Relaxed surfaces of Cs3CaSn2Br9 (Ima2)

Miller indices refer to the conventional cell with roughly a = 34.6 Å, b = 8.0 Å, c = 8.1 Å. A slab's termination, or an adsorbate's site, needn't be the most stable one. Unless it was free, the lattice is the bulk crystal's, which may come from another functional.

A (100) slab (18 Br, 2 Ca, 6 Cs and 4 Sn atoms), relaxed in r2SCAN+rVV10 with the first 10 atoms held:
30
Lattice="8.0537 0 0 0 8.0425 0 0 0 31.0376" pbc="T T F"
Br 7.737 0.017 13.838
Cs 4.029 0.171 13.755
Br 4.344 4.039 13.838
Cs 8.052 4.192 13.755
Br 1.616 2.396 16.488
Br 2.411 6.418 16.488
Sn 4.009 3.97 16.764
Sn 0.017 7.991 16.764
Br 5.62 1.577 16.967
Br 6.46 5.598 16.967
Br 0.215 0.064 8.157
Br 3.812 4.085 8.157
Cs 3.918 0.069 8.602
Cs 0.109 4.091 8.602
Br 6.031 2.069 10.902
Br 6.05 6.09 10.902
Ca 8.052 0.069 10.964
Ca 4.028 4.09 10.964
Br 1.985 2.107 11.237
Br 2.042 6.128 11.237
Cs 0.08 3.824 19.721
Br 3.795 3.975 19.705
Cs 3.947 7.845 19.721
Br 0.232 7.996 19.705
Br 5.982 1.884 21.908
Br 6.098 5.905 21.908
Br 2.073 1.872 22.327
Br 1.953 5.894 22.327
Sn 4.046 3.776 22.483
Sn 8.034 7.797 22.483

A (100) slab (18 Br, 2 Ca, 6 Cs and 4 Sn atoms), relaxed in r2SCAN+rVV10 with the first 10 atoms held:
30
Lattice="8.0537 0 0 0 8.0425 0 0 0 30.9871" pbc="T T F"
Br 6.06 2.11 13.935
Br 6.021 6.131 13.935
Ca 0 0.083 14.143
Ca 4.027 4.105 14.143
Br 1.994 2.11 14.352
Br 2.033 6.131 14.352
Cs 4.029 0.171 16.885
Cs 8.052 4.192 16.885
Br 7.737 0.017 16.967
Br 4.344 4.039 16.967
Sn 4.07 3.87 8.535
Sn 8.011 7.891 8.535
Br 2.264 1.843 8.603
Br 1.763 5.864 8.603
Br 6.096 2.161 9.224
Br 5.984 6.182 9.224
Br 0.336 0.107 11.3
Br 3.691 4.129 11.3
Cs 3.976 0.108 11.429
Cs 0.051 4.129 11.429
Br 1.667 2.278 19.551
Br 2.36 6.299 19.551
Sn 4.004 3.986 19.972
Sn 0.023 8.007 19.972
Br 5.825 1.719 20.083
Br 6.256 5.74 20.083
Cs 0.066 3.804 22.396
Cs 3.961 7.825 22.396
Br 0.279 0.029 22.843
Br 3.748 4.05 22.843

A (011) slab (36 Br, 4 Ca, 12 Cs and 8 Sn atoms), relaxed in r2SCAN+rVV10 with the first 30 atoms held:
60
Lattice="11.3818 0 0 -5.6909 17.3073 0 0 0 25.8032" pbc="T T F"
Br 8.527 5.953 10.764
Br -2.855 11.354 10.764
Br 0.188 8.654 11.072
Br 5.928 2.824 11.156
Br 5.928 14.483 11.156
Sn -0.024 5.75 11.32
Sn 5.642 5.75 11.344
Sn -0.024 11.557 11.32
Sn 5.642 11.557 11.344
Ca 0.059 0 11.427
Ca 5.75 0 11.427
Br 2.902 0.208 11.453
Br 2.902 17.099 11.453
Br -0.212 2.824 11.605
Br 5.394 8.654 11.556
Br -0.212 14.483 11.605
Br 2.837 5.474 11.922
Br 2.837 11.834 11.922
Cs 8.333 8.654 13.881
Cs 2.509 8.654 14.014
Br 6.241 5.474 14.205
Br -0.608 5.953 14.203
Br -0.608 11.354 14.203
Br 6.241 11.834 14.205
Br 5.771 0.208 14.27
Cs 2.961 2.741 14.336
Cs 8.654 2.741 14.333
Cs -2.727 14.566 14.333
Cs 2.961 14.566 14.336
Br -5.611 17.099 14.27
Br 0.385 5.52 8.531
Br 5.222 5.934 8.505
Br 5.222 11.374 8.505
Br 0.385 11.787 8.531
Br 0.132 0.178 8.578
Cs 7.856 8.654 8.633
Br 0.132 17.13 8.578
Cs 2.806 8.654 8.818
Cs 8.743 2.602 8.929
Cs -2.639 14.706 8.929
Cs 2.843 2.91 9.082
Cs 2.842 14.397 9.082
Br 2.891 5.812 16.103
Br 2.891 11.495 16.102
Br 5.618 8.654 16.192
Br 0.171 2.814 16.663
Br 0.176 14.493 16.663
Br -0.552 8.653 16.796
Sn -0.228 5.775 16.949
Sn 5.525 5.79 16.861
Sn -0.228 11.53 16.95
Sn 5.525 11.517 16.861
Ca 5.703 0.012 17.042
Br 5.439 2.85 17.048
Br 5.45 14.456 17.045
Ca -5.678 17.294 17.041
Br 8.549 0.195 17.189
Br -2.834 17.111 17.191
Br 8.548 5.279 17.267
Br -2.833 12.027 17.266

A (611) slab (54 Br, 6 Ca, 18 Cs and 12 Sn atoms), relaxed in r2SCAN+rVV10 with the first 34 atoms held:
90
Lattice="11.3818 0 0 0.0237 24.3109 0 0 0 28.3061" pbc="T T F"
Br 10.79 14.085 11.982
Br 5.943 18.453 12.011
Br 0.104 22.125 12.013
Br 11.17 1.844 12.245
Br 5.091 6.244 12.241
Br 11.093 10.026 12.253
Br 6.257 14.425 12.321
Br 11.185 18.138 12.33
Br 5.795 22.421 12.306
Br 2.844 12.503 13.586
Br 8.527 4.662 13.845
Cs 2.65 8.393 13.908
Cs 8.208 8.299 14.003
Sn 5.642 4.11 14.114
Sn 11.358 4.128 14.097
Sn 11.341 12.241 14.141
Sn 5.675 12.259 14.124
Br 2.918 20.107 14.059
Cs 2.985 24.178 14.131
Cs 8.678 24.18 14.13
Ca 0.075 20.273 14.187
Ca 5.765 20.273 14.187
Br 2.837 3.508 14.332
Cs 2.977 16.279 14.332
Cs 8.67 16.28 14.331
Br 8.609 20.403 14.351
Br 8.535 12.032 14.747
Br 6.241 1.904 15.957
Br 0.188 6.369 15.96
Br 5.091 10.088 16.034
Br 0.252 22.474 15.977
Br 0.245 14.456 16.062
Br 5.787 18.128 16.065
Br 5.494 22.159 16.296
Br 0.186 2.254 8.395
Br 11.057 10.771 8.429
Br 5.737 21.736 8.423
Br 5.724 5.182 8.61
Br 5.449 13.568 8.694
Br 0.166 19.083 8.656
Br 8.639 16.68 9.719
Sn 5.718 7.514 9.862
Sn 0.078 8.518 9.91
Sn 11.306 16.731 9.912
Br 8.677 24.079 9.906
Sn 5.627 15.918 10.033
Ca 5.812 23.976 10.007
Ca 0.075 0.1 10.083
Cs 2.306 12.521 10.088
Cs 8.853 3.859 10.197
Br 2.717 8.924 10.169
Br 2.935 24.165 10.211
Cs 8.351 12.073 10.344
Cs 2.821 3.656 10.443
Br 8.349 7.539 10.439
Cs 3.143 20.278 10.406
Cs 8.516 20.366 10.37
Br 2.992 16.07 10.771
Br 5.921 2.058 11.604
Br 0.454 6.009 11.861
Br 5.777 10.323 12.167
Br 5.392 6.045 16.061
Br 10.92 2.241 16.235
Br 0.413 10.336 16.283
Br 0.047 18.395 16.423
Br 5.71 14.166 16.773
Cs 8.389 4.478 17.616
Br 8.535 8.348 17.568
Br 2.944 0.698 17.691
Cs 2.568 4.301 17.929
Br 8.631 23.764 17.943
Cs 3.009 20.174 17.954
Cs 8.376 20.17 18.023
Cs 2.798 12.377 18.075
Sn 5.557 0.618 18.318
Sn 11.278 7.949 18.266
Sn 5.561 8.56 18.313
Cs 8.747 12.27 18.258
Ca 0.064 16.093 18.309
Br 8.616 16.322 18.309
Sn 11.26 23.89 18.349
Br 2.88 16.415 18.36
Ca 5.745 16.552 18.363
Br 2.843 8.082 18.618
Br 5.591 3.023 19.522
Br 0.027 21.541 19.648
Br 11.034 5.649 19.683
Br 5.7 10.803 19.747
Br 0.08 13.891 19.952
Br 5.709 18.778 19.965

A (110) slab (36 Br, 4 Ca, 12 Cs and 8 Sn atoms), relaxed in r2SCAN+rVV10 with the first 29 atoms held:
60
Lattice="8.0425 0 0 -4.0213 17.7696 0 0 0 32.6022" pbc="T T F"
Br -1.625 12.072 12.776
Cs 4.192 2.67 13.066
Br 0.017 2.679 13.392
Br 2.396 11.892 13.551
Sn -0.051 5.604 13.729
Br -0.077 8.506 14.071
Br -1.911 17.115 14.338
Br 2.11 17.106 14.376
Cs 3.645 8.407 14.496
Sn -0.051 11.261 15.045
Br 5.598 5.438 15.344
Cs 4.192 14.187 15.746
Br 0.017 14.035 16.034
Br 1.577 5.247 16.162
Ca 0.083 16.857 16.365
Br 5.598 10.697 16.568
Br 4.039 1.91 16.696
Cs 0.171 1.758 16.985
Br 1.577 10.507 17.386
Sn 3.97 4.684 17.685
Cs -0.376 7.537 18.234
Br -1.911 16.599 18.393
Br 2.11 16.608 18.354
Br 3.944 7.438 18.66
Sn 3.97 10.34 19.001
Br 6.418 4.053 19.179
Br 4.039 13.266 19.338
Cs 0.171 13.275 19.664
Br 2.396 3.872 19.954
Br -0.093 16.002 8.046
Br 3.805 3.558 8.376
Br 1.287 6.953 8.419
Ca 4.052 0.793 8.726
Cs 0.194 3.688 9.528
Sn 3.661 6.573 9.594
Br 1.32 12.407 9.813
Br 6.158 0.839 10.539
Cs -0.372 9.327 10.608
Br 2.107 0.781 10.701
Br 3.663 9.092 10.867
Sn 3.637 12.208 11.082
Br 6.254 5.884 11.52
Br 3.899 14.996 11.608
Cs 0.014 15.199 11.659
Br 2.423 5.597 11.821
Ca -3.97 17.712 12.457
Ca 4.086 15.932 20.398
Br -1.587 10.347 20.869
Cs 4.085 0.438 21.028
Br -0.06 0.991 21.091
Br 2.239 10.011 21.25
Sn -0.377 3.642 21.607
Br -0.34 6.925 22.021
Cs 3.725 6.571 22.106
Br -1.858 15.222 22.095
Br 2.03 15.212 22.141
Br 5.317 3.37 22.873
Cs 4.142 12.52 23.037
Sn -0.395 9.378 23.083
Br 5.246 9.112 24.256

A (211) slab (36 Br, 4 Ca, 12 Cs and 8 Sn atoms), relaxed in r2SCAN+rVV10 with the first 23 atoms held:
60
Lattice="11.3818 0 0 0.0079 18.2189 0 0 0 27.0443" pbc="T T F"
Br 5.779 0.673 11.735
Br 0.088 1.069 11.865
Br 11.093 9.94 11.924
Br 2.844 12.752 12.016
Sn 5.675 12.772 12.607
Sn 11.341 12.764 12.63
Cs 2.971 3.456 12.716
Cs 8.66 3.455 12.719
Br 8.535 12.846 13.266
Br 0.558 6.091 13.448
Br 0.245 15.602 13.366
Br 5.091 6.548 13.596
Br 5.487 15.462 13.792
Cs 2.65 9.213 14.133
Cs 8.208 9.172 14.26
Br 8.601 17.995 14.464
Ca 0.067 18.201 14.505
Ca 5.758 18.201 14.505
Br 2.902 0.171 14.594
Br 5.928 2.749 15.13
Br 5.091 11.678 15.283
Br 0.558 12.133 15.435
Br 11.17 2.609 15.556
Br 10.845 8.574 8.146
Br 0.166 17.065 8.582
Br 8.518 1.42 8.846
Br 3.071 1.477 8.853
Ca 0.101 1.525 9.107
Cs 2.103 10.858 9.175
Ca 5.799 1.861 9.273
Br 0.078 4.341 9.573
Cs 8.459 10.92 9.677
Br 10.95 13.414 9.926
Br 6.146 13.858 10.051
Sn 11.24 7.157 10.443
Br 2.587 7.566 10.425
Br 5.784 4.284 10.467
Sn 5.577 7.148 11.021
Cs 8.848 16.318 10.994
Cs 2.857 16.407 11
Br 8.297 7.073 11.411
Br 5.58 9.984 11.594
Br 8.655 5.66 15.549
Sn 11.322 5.515 16.009
Br 2.9 4.671 16.202
Cs 8.507 14.909 16.311
Br 11.268 8.559 16.408
Cs 2.994 14.856 16.377
Sn 5.417 5.582 16.727
Br 8.605 11.341 17.118
Br 0.097 17.222 17.17
Br 5.792 17.499 17.247
Br 4.385 8.046 17.346
Cs 8.257 1.881 17.616
Sn 11.207 10.897 17.742
Cs 3.074 1.569 17.848
Sn 5.395 11.245 18.022
Br 2.773 11.686 18.474
Br 5.834 13.84 18.462
Br 5.549 4.082 19.013
